Relaxed structures: F-43m BP(110) on F-43m AlP(100)

6 cells of BP(110) on 6 of AlP(100), with [1-1-2] along [001]; the film is strained by +4.5% and −1.5% in the plane and −0.1% along its normal. The learned potential PET-MAD placed the film on the substrate, for up to three pairs of terminations. DFT then relaxed up to 6 Å on each side of the interface, with the rest of the substrate held and the rest of the film rigid, and the same atoms of each slab alone.

The interface (42 Al, 84 B and 126 P atoms), relaxed in r2SCAN+rVV10:
252
Lattice="3.8633 3.8633 0 -11.59 11.59 0 0 0 53.76" pbc="T T F"
P -1.929 3.616 7.248
P 1.932 4.116 7.249
P -5.792 7.479 7.248
P -1.931 7.98 7.249
P -9.656 11.343 7.248
P -5.794 11.843 7.249
Al 1.935 1.935 7.276
Al -1.928 5.798 7.276
Al -5.791 9.661 7.276
Al 0.001 0 8.656
Al -3.862 3.863 8.656
Al 0 3.86 8.659
Al -7.725 7.727 8.656
Al -3.864 7.724 8.659
Al -7.727 11.587 8.659
P 0.018 1.929 10.049
P -3.846 5.792 10.049
P -0.017 5.794 10.046
P -7.709 9.656 10.049
P -3.88 9.657 10.046
P -7.743 13.521 10.046
Al -1.929 5.795 11.424
Al 1.932 5.794 11.399
Al -5.792 9.659 11.424
Al -1.932 9.657 11.399
Al -9.655 13.522 11.424
Al -5.795 13.521 11.399
P -1.932 3.863 12.776
P 1.932 3.863 12.776
P -5.795 7.727 12.776
P -1.932 7.727 12.776
P -9.658 11.59 12.776
P -5.795 11.59 12.776
Al 0 0 14.142
Al -3.863 3.863 14.142
Al 0 3.863 14.142
Al -7.727 7.727 14.142
Al -3.863 7.727 14.142
Al -7.727 11.59 14.142
P 0 1.932 15.508
P -3.863 5.795 15.508
P 0 5.795 15.508
P -7.727 9.658 15.508
P -3.863 9.658 15.508
P -7.727 13.522 15.508
Al -1.932 1.932 16.873
Al 1.932 1.932 16.873
Al -5.795 5.795 16.873
Al -1.932 5.795 16.873
Al -9.658 9.658 16.873
Al -5.795 9.658 16.873
P -1.932 3.863 18.239
P 1.932 3.863 18.239
P -5.795 7.727 18.239
P -1.932 7.727 18.239
P -9.658 11.59 18.239
P -5.795 11.59 18.239
Al 0.001 0.01 19.602
Al -0.026 3.785 19.589
Al -3.865 7.747 19.592
Al -0.014 7.674 19.638
Al -7.711 7.778 19.644
Al -7.705 11.634 19.585
P -3.831 5.814 20.947
P -0.079 1.902 21.04
P -0.172 5.654 20.969
P -3.902 9.656 20.986
P -7.55 9.771 20.983
P -7.687 13.554 20.977
Al -5.782 5.802 22.23
Al 1.94 1.964 22.325
Al 1.715 5.581 22.327
Al -9.516 9.8 22.25
Al -2.06 5.614 22.51
Al -5.669 9.825 22.608
P -6.019 7.668 23.616
P -1.667 7.745 23.556
P -9.442 11.679 23.648
P -2.583 3.532 23.699
P -5.015 11.954 23.664
P 1.954 3.755 23.81
Al -0.342 3.337 24.082
Al -7.283 11.965 24.223
Al -3.775 7.861 24.384
B 0.546 6.854 25.594
P -0.928 8.201 25.645
B -10.038 11.742 25.554
P 0.286 1.724 25.683
B 1.209 3.542 25.743
P -0.226 5.022 25.709
B -4.153 6.16 25.704
B -5.449 12.33 25.684
P -6.91 13.77 25.712
P -5.631 7.452 25.824
B -4.776 9.2 25.779
P -6.266 10.53 25.802
P -2.229 3.052 27.227
B -2.168 7.994 27.233
P -8.815 11.918 27.215
B -0.825 1.591 27.283
P 2.29 3.636 27.302
B -1.453 4.846 27.263
P -2.962 6.217 27.256
B -6.804 7.301 27.335
P -8.179 8.705 27.275
P -3.657 9.379 27.32
B -7.981 13.697 27.32
B -7.386 10.469 27.35
B 0.448 6.729 28.836
P -1.006 8.139 28.846
B -9.927 11.809 28.847
P 0.275 1.704 28.886
B 1.083 3.488 28.867
P -0.349 4.943 28.872
B -4.076 6.057 28.876
P -5.553 7.46 28.885
B -4.764 9.236 28.921
P -6.232 10.65 28.916
B -5.444 12.437 28.882
P -6.857 13.877 28.9
B -0.873 1.548 30.479
P -2.309 2.991 30.463
P 2.191 3.623 30.48
B -1.503 4.776 30.472
P -2.96 6.191 30.481
B -6.689 7.312 30.482
B -2.162 7.974 30.461
P -8.135 8.743 30.472
P -3.616 9.392 30.493
B -7.342 10.53 30.503
P -8.779 11.969 30.465
B -7.977 13.757 30.491
P 0.251 1.677 32.077
B 1.045 3.464 32.077
P -0.393 4.897 32.077
B -4.106 6.04 32.077
B 0.401 6.684 32.077
P -5.544 7.472 32.077
P -1.037 8.116 32.077
B -4.75 9.259 32.077
P -6.188 10.692 32.077
B -9.901 11.835 32.077
B -5.394 12.479 32.077
P -6.832 13.911 32.077
B -0.887 1.533 33.675
P -2.325 2.965 33.675
P 2.183 3.609 33.675
B -1.531 4.752 33.675
P -2.968 6.185 33.675
B -6.682 7.328 33.675
B -2.175 7.972 33.675
P -8.12 8.76 33.675
P -3.612 9.404 33.675
B -7.326 10.547 33.675
P -8.764 11.98 33.675
B -7.97 13.767 33.675
P 0.251 1.677 35.273
B 1.045 3.464 35.274
P -0.393 4.897 35.273
B -4.106 6.04 35.274
B 0.401 6.684 35.274
P -5.544 7.472 35.273
P -1.037 8.116 35.273
B -4.75 9.259 35.274
P -6.188 10.692 35.273
B -9.901 11.835 35.274
B -5.394 12.479 35.274
P -6.832 13.911 35.273
B -0.887 1.533 36.872
P -2.325 2.965 36.872
P 2.183 3.609 36.872
B -1.531 4.752 36.872
P -2.968 6.185 36.872
B -6.682 7.328 36.872
B -2.175 7.972 36.872
P -8.12 8.76 36.872
P -3.612 9.404 36.872
B -7.326 10.547 36.872
P -8.764 11.98 36.872
B -7.97 13.767 36.872
P 0.251 1.677 38.47
B 1.045 3.464 38.471
P -0.393 4.897 38.47
B -4.106 6.04 38.471
B 0.401 6.684 38.471
P -5.544 7.472 38.47
P -1.037 8.116 38.47
B -4.75 9.259 38.471
P -6.188 10.692 38.47
B -9.901 11.835 38.471
B -5.394 12.479 38.471
P -6.832 13.911 38.47
B -0.887 1.533 40.069
P -2.325 2.965 40.068
P 2.183 3.609 40.068
B -1.531 4.752 40.069
P -2.968 6.185 40.068
B -6.682 7.328 40.069
B -2.175 7.972 40.069
P -8.12 8.76 40.068
P -3.612 9.404 40.068
B -7.326 10.547 40.069
P -8.764 11.98 40.068
B -7.97 13.767 40.069
P 0.251 1.677 41.667
B 1.045 3.464 41.667
P -0.393 4.897 41.667
B -4.106 6.04 41.667
B 0.401 6.684 41.667
P -5.544 7.472 41.667
P -1.037 8.116 41.667
B -4.75 9.259 41.667
P -6.188 10.692 41.667
B -9.901 11.835 41.667
B -5.394 12.479 41.667
P -6.832 13.911 41.667
B -0.889 1.533 43.258
P -2.326 2.964 43.268
P 2.181 3.608 43.268
B -1.533 4.752 43.258
P -2.97 6.184 43.268
B -6.684 7.328 43.258
B -2.177 7.972 43.258
P -8.121 8.759 43.268
P -3.614 9.403 43.268
B -7.328 10.547 43.258
P -8.765 11.979 43.268
B -7.972 13.767 43.258
P 0.288 1.675 44.866
B 1.051 3.466 44.884
P -0.356 4.894 44.866
B -4.1 6.041 44.884
B 0.407 6.685 44.884
P -5.507 7.47 44.866
P -1 8.114 44.866
B -4.744 9.261 44.884
P -6.151 10.689 44.866
B -9.895 11.836 44.884
B -5.388 12.48 44.884
P -6.795 13.909 44.866
B -1.109 1.463 46.126
B -1.753 4.682 46.126
B -6.904 7.258 46.126
B -2.397 7.902 46.126
B -7.548 10.477 46.126
B -8.192 13.697 46.126
P -2.346 2.913 46.583
P 2.162 3.556 46.583
P -2.989 6.132 46.583
P -8.141 8.707 46.583
P -3.633 9.351 46.583
P -8.784 11.927 46.583

The strained slab of F-43m BP(110) alone (84 B and 84 P atoms), relaxed in r2SCAN+rVV10:
168
Lattice="3.8633 3.8633 0 -11.59 11.59 0 0 0 34.56" pbc="T T F"
P 0.188 1.609 6.764
P -0.459 4.825 6.768
P -5.61 7.401 6.765
P -1.1 8.046 6.767
P -6.253 10.62 6.763
P -6.892 13.842 6.765
B 0.781 3.374 7.232
B -4.372 5.949 7.231
B 0.135 6.591 7.233
B -5.017 9.168 7.232
B -10.165 11.746 7.229
B -5.659 12.386 7.229
B -0.914 1.522 8.471
P -2.32 2.95 8.481
P 2.187 3.594 8.481
B -1.562 4.743 8.476
P -2.967 6.173 8.482
B -6.712 7.319 8.472
B -2.203 7.964 8.475
P -8.118 8.747 8.48
P -3.61 9.39 8.479
B -7.353 10.537 8.473
P -8.759 11.965 8.479
B -7.997 13.757 8.472
P 0.219 1.667 10.076
B 1.012 3.451 10.092
P -0.419 4.888 10.075
B -4.141 6.027 10.094
B 0.369 6.674 10.092
P -5.575 7.462 10.075
P -1.068 8.106 10.08
B -4.786 9.247 10.09
P -6.219 10.683 10.077
B -9.933 11.826 10.091
B -5.429 12.468 10.092
P -6.861 13.906 10.075
B -0.91 1.524 11.683
P -2.351 2.958 11.684
P 2.156 3.601 11.683
B -1.552 4.743 11.679
P -2.995 6.174 11.684
B -6.705 7.318 11.681
B -2.201 7.962 11.684
P -8.147 8.751 11.683
P -3.642 9.397 11.681
B -7.351 10.538 11.683
P -8.79 11.974 11.684
B -7.991 13.759 11.681
P 0.221 1.669 13.282
B 1.015 3.456 13.283
P -0.422 4.889 13.282
B -4.136 6.032 13.283
B 0.372 6.676 13.283
P -5.574 7.464 13.282
P -1.066 8.108 13.282
B -4.779 9.251 13.283
P -6.217 10.684 13.282
B -9.931 11.827 13.283
B -5.423 12.471 13.283
P -6.861 13.903 13.282
B -0.916 1.525 14.881
P -2.354 2.957 14.881
P 2.153 3.601 14.881
B -1.56 4.744 14.881
P -2.998 6.177 14.881
B -6.711 7.32 14.881
B -2.204 7.964 14.881
P -8.149 8.752 14.881
P -3.642 9.396 14.881
B -7.355 10.539 14.881
P -8.793 11.972 14.881
B -7.999 13.759 14.881
P 0.221 1.669 16.479
B 1.015 3.456 16.48
P -0.422 4.889 16.479
B -4.136 6.032 16.48
B 0.372 6.676 16.48
P -5.574 7.464 16.479
P -1.066 8.108 16.479
B -4.779 9.251 16.48
P -6.217 10.684 16.479
B -9.931 11.827 16.48
B -5.423 12.471 16.48
P -6.861 13.903 16.479
B -0.916 1.525 18.078
P -2.354 2.957 18.078
P 2.153 3.601 18.078
B -1.56 4.744 18.078
P -2.998 6.177 18.078
B -6.711 7.32 18.078
B -2.204 7.964 18.078
P -8.149 8.752 18.078
P -3.642 9.396 18.078
B -7.355 10.539 18.078
P -8.793 11.972 18.078
B -7.999 13.759 18.078
P 0.221 1.669 19.676
B 1.015 3.456 19.677
P -0.422 4.889 19.676
B -4.136 6.032 19.677
B 0.372 6.676 19.677
P -5.574 7.464 19.676
P -1.066 8.108 19.676
B -4.779 9.251 19.677
P -6.217 10.684 19.676
B -9.931 11.827 19.677
B -5.423 12.471 19.677
P -6.861 13.903 19.676
B -0.916 1.525 21.275
P -2.354 2.957 21.274
P 2.153 3.601 21.274
B -1.56 4.744 21.275
P -2.998 6.177 21.274
B -6.711 7.32 21.275
B -2.204 7.964 21.275
P -8.149 8.752 21.274
P -3.642 9.396 21.274
B -7.355 10.539 21.275
P -8.793 11.972 21.274
B -7.999 13.759 21.275
P 0.221 1.669 22.873
B 1.015 3.456 22.873
P -0.422 4.889 22.873
B -4.136 6.032 22.873
B 0.372 6.676 22.873
P -5.574 7.464 22.873
P -1.066 8.108 22.873
B -4.779 9.251 22.873
P -6.217 10.684 22.873
B -9.931 11.827 22.873
B -5.423 12.471 22.873
P -6.861 13.903 22.873
B -0.918 1.525 24.464
P -2.356 2.956 24.474
P 2.151 3.6 24.474
B -1.562 4.744 24.464
P -3 6.176 24.474
B -6.713 7.32 24.464
B -2.206 7.964 24.464
P -8.151 8.751 24.474
P -3.644 9.395 24.474
B -7.357 10.539 24.464
P -8.795 11.971 24.474
B -8.001 13.759 24.464
P 0.259 1.667 26.072
B 1.022 3.458 26.09
P -0.385 4.886 26.072
B -4.129 6.033 26.09
B 0.378 6.677 26.09
P -5.536 7.462 26.072
P -1.029 8.106 26.072
B -4.773 9.253 26.09
P -6.18 10.681 26.072
B -9.924 11.828 26.09
B -5.417 12.472 26.09
P -6.824 13.901 26.072
B -1.139 1.455 27.332
B -1.783 4.674 27.332
B -6.934 7.25 27.332
B -2.427 7.894 27.332
B -7.578 10.469 27.332
B -8.222 13.689 27.332
P -2.375 2.905 27.789
P 2.132 3.548 27.789
P -3.019 6.124 27.789
P -8.17 8.7 27.789
P -3.663 9.343 27.789
P -8.814 11.919 27.789

The interface (42 Al, 84 B and 126 P atoms), relaxed in r2SCAN+rVV10:
252
Lattice="3.8633 3.8633 0 -11.59 11.59 0 0 0 56" pbc="T T F"
P -1.929 3.85 7.423
P -5.793 7.714 7.423
P -9.656 11.577 7.423
Al -3.37 3.862 9.114
Al -0.495 3.865 9.119
Al -7.234 7.725 9.114
Al -4.359 7.729 9.119
Al -11.097 11.588 9.114
Al -8.222 11.592 9.119
P 0.002 1.931 10.387
P -3.861 5.794 10.387
P -0.003 5.797 10.389
P -7.725 9.658 10.387
P -3.867 9.661 10.389
P -7.73 13.524 10.389
Al 1.932 1.963 11.77
Al -1.931 5.826 11.77
Al 1.933 5.763 11.765
Al -1.93 9.626 11.765
Al -5.795 9.689 11.77
Al -5.793 13.489 11.765
P -1.931 3.861 13.106
P 1.931 3.864 13.145
P -5.794 7.724 13.106
P -1.932 7.727 13.145
P -9.658 11.587 13.106
P -5.795 11.59 13.145
Al 0 0 14.487
Al -3.863 3.863 14.487
Al 0 3.863 14.487
Al -7.727 7.727 14.487
Al -3.863 7.727 14.487
Al -7.727 11.59 14.487
P 0 1.932 15.853
P -3.863 5.795 15.853
P 0 5.795 15.853
P -7.727 9.658 15.853
P -3.863 9.658 15.853
P -7.727 13.522 15.853
Al -1.932 1.932 17.218
Al 1.932 1.932 17.218
Al -5.795 5.795 17.218
Al -1.932 5.795 17.218
Al -9.658 9.658 17.218
Al -5.795 9.658 17.218
P -1.932 3.863 18.584
P 1.932 3.863 18.584
P -5.795 7.727 18.584
P -1.932 7.727 18.584
P -9.658 11.59 18.584
P -5.795 11.59 18.584
Al 0 0 19.95
Al -3.863 3.863 19.95
Al 0 3.863 19.95
Al -7.727 7.727 19.95
Al -3.863 7.727 19.95
Al -7.727 11.59 19.95
P -0.022 1.931 21.301
P -3.795 5.818 21.31
P -7.786 9.631 21.28
P -3.862 9.652 21.342
P -7.776 13.517 21.319
P 0.004 5.815 21.362
Al -5.873 9.493 22.639
Al -1.903 2.067 22.716
Al -5.713 5.894 22.677
Al -9.717 13.456 22.677
Al -5.842 13.456 22.654
Al -1.921 5.859 22.791
P 1.885 3.881 23.891
P -6.016 11.461 23.892
P -1.728 7.875 24.034
P -9.69 11.484 24.113
P -1.857 3.945 24.233
P -5.772 7.713 24.19
Al -4.089 11.036 25.142
Al -7.896 15.231 25.284
Al -7.753 11.12 25.434
Al 0.19 4.132 25.508
Al -3.818 4.152 25.629
Al -3.419 8.51 25.576
P 0.262 1.876 26.053
P -3.497 6.366 26.434
P -8.276 9.066 26.46
B -0.099 4.476 27.622
P -7.522 14.757 27.622
B -0.635 7.577 27.672
P -6.456 8.491 27.722
P -2.051 8.957 27.694
P -6.973 11.653 27.675
B -6.018 13.323 27.738
B 0.751 1.2 27.824
P -1.556 5.905 27.766
B -4.945 6.74 27.752
P -0.667 2.611 27.874
B -5.692 10.217 27.895
B 2.752 3.09 29.185
P 1.176 4.547 29.175
B -1.94 2.442 29.311
P -3.348 3.869 29.264
B -3.129 8.853 29.324
P -4.465 10.342 29.336
B -8.176 11.486 29.29
P -9.606 12.916 29.268
B -2.563 5.661 29.384
P -3.971 7.089 29.398
B -7.527 8.267 29.398
P -8.936 9.689 29.382
P -7.742 14.856 30.846
B 0.79 1.179 30.868
P -0.701 2.585 30.871
B 0.101 4.363 30.852
P -1.357 5.792 30.914
B -0.562 7.577 30.901
P -1.987 9.017 30.921
B -5.653 10.203 30.937
P -7.072 11.644 30.903
B -6.286 13.431 30.918
B -5.065 6.945 30.973
P -6.429 8.406 30.973
B -1.818 2.446 32.494
B 2.705 3.109 32.474
P -3.268 3.875 32.495
P 1.247 4.522 32.476
B -2.462 5.654 32.525
P -3.896 7.094 32.529
B -7.608 8.265 32.531
B -3.105 8.882 32.521
P -9.036 9.706 32.522
P -4.524 10.337 32.524
B -8.236 11.489 32.5
P -9.686 12.912 32.489
B 0.763 1.169 34.107
P -0.675 2.601 34.106
B 0.119 4.388 34.107
P -1.319 5.821 34.106
B -5.032 6.964 34.107
B -0.525 7.608 34.107
P -6.47 8.396 34.106
P -1.963 9.04 34.106
B -5.676 10.183 34.107
P -7.114 11.616 34.106
B -6.32 13.403 34.107
P -7.758 14.835 34.106
B -1.813 2.457 35.705
B 2.695 3.101 35.705
P -3.251 3.889 35.705
P 1.257 4.533 35.705
B -2.457 5.676 35.705
P -3.894 7.109 35.705
B -7.608 8.252 35.705
B -3.1 8.896 35.705
P -9.046 9.684 35.705
P -4.538 10.328 35.705
B -8.252 11.471 35.705
P -9.69 12.904 35.705
B 0.763 1.169 37.304
P -0.675 2.601 37.303
B 0.119 4.388 37.304
P -1.319 5.821 37.303
B -5.032 6.964 37.304
B -0.525 7.608 37.304
P -6.47 8.396 37.303
P -1.963 9.04 37.303
B -5.676 10.183 37.304
P -7.114 11.616 37.303
B -6.32 13.403 37.304
P -7.758 14.835 37.303
B -1.813 2.457 38.902
B 2.695 3.101 38.902
P -3.251 3.889 38.901
P 1.257 4.533 38.901
B -2.457 5.676 38.902
P -3.894 7.109 38.901
B -7.608 8.252 38.902
B -3.1 8.896 38.902
P -9.046 9.684 38.901
P -4.538 10.328 38.901
B -8.252 11.471 38.902
P -9.69 12.904 38.901
B 0.763 1.169 40.5
P -0.675 2.601 40.5
B 0.119 4.388 40.5
P -1.319 5.821 40.5
B -5.032 6.964 40.5
B -0.525 7.608 40.5
P -6.47 8.396 40.5
P -1.963 9.04 40.5
B -5.676 10.183 40.5
P -7.114 11.616 40.5
B -6.32 13.403 40.5
P -7.758 14.835 40.5
B -1.813 2.457 42.099
B 2.695 3.101 42.099
P -3.251 3.889 42.098
P 1.257 4.533 42.098
B -2.457 5.676 42.099
P -3.894 7.109 42.098
B -7.608 8.252 42.099
B -3.1 8.896 42.099
P -9.046 9.684 42.098
P -4.538 10.328 42.098
B -8.252 11.471 42.099
P -9.69 12.904 42.098
B 0.763 1.169 43.697
P -0.675 2.601 43.697
B 0.119 4.388 43.697
P -1.319 5.821 43.697
B -5.032 6.964 43.697
B -0.525 7.608 43.697
P -6.47 8.396 43.697
P -1.963 9.04 43.697
B -5.676 10.183 43.697
P -7.114 11.616 43.697
B -6.32 13.403 43.697
P -7.758 14.835 43.697
B -1.815 2.457 45.288
B 2.692 3.101 45.288
P -3.252 3.888 45.298
P 1.255 4.532 45.298
B -2.459 5.676 45.288
P -3.896 7.108 45.298
B -7.61 8.252 45.288
B -3.103 8.896 45.288
P -9.047 9.683 45.298
P -4.54 10.327 45.298
B -8.254 11.471 45.288
P -9.691 12.903 45.298
B 0.769 1.17 46.914
P -0.638 2.599 46.896
B 0.125 4.39 46.914
P -1.282 5.818 46.896
B -5.026 6.965 46.914
B -0.519 7.609 46.914
P -6.433 8.394 46.896
P -1.926 9.038 46.896
B -5.67 10.185 46.914
P -7.077 11.613 46.896
B -6.314 13.404 46.914
P -7.721 14.833 46.896
B -2.035 2.387 48.156
B 2.472 3.031 48.156
B -2.679 5.606 48.156
B -7.83 8.182 48.156
B -3.323 8.826 48.156
B -8.474 11.401 48.156
P -3.272 3.837 48.613
P 1.236 4.48 48.613
P -3.916 7.056 48.613
P -9.067 9.632 48.613
P -4.559 10.275 48.613
P -9.71 12.851 48.613
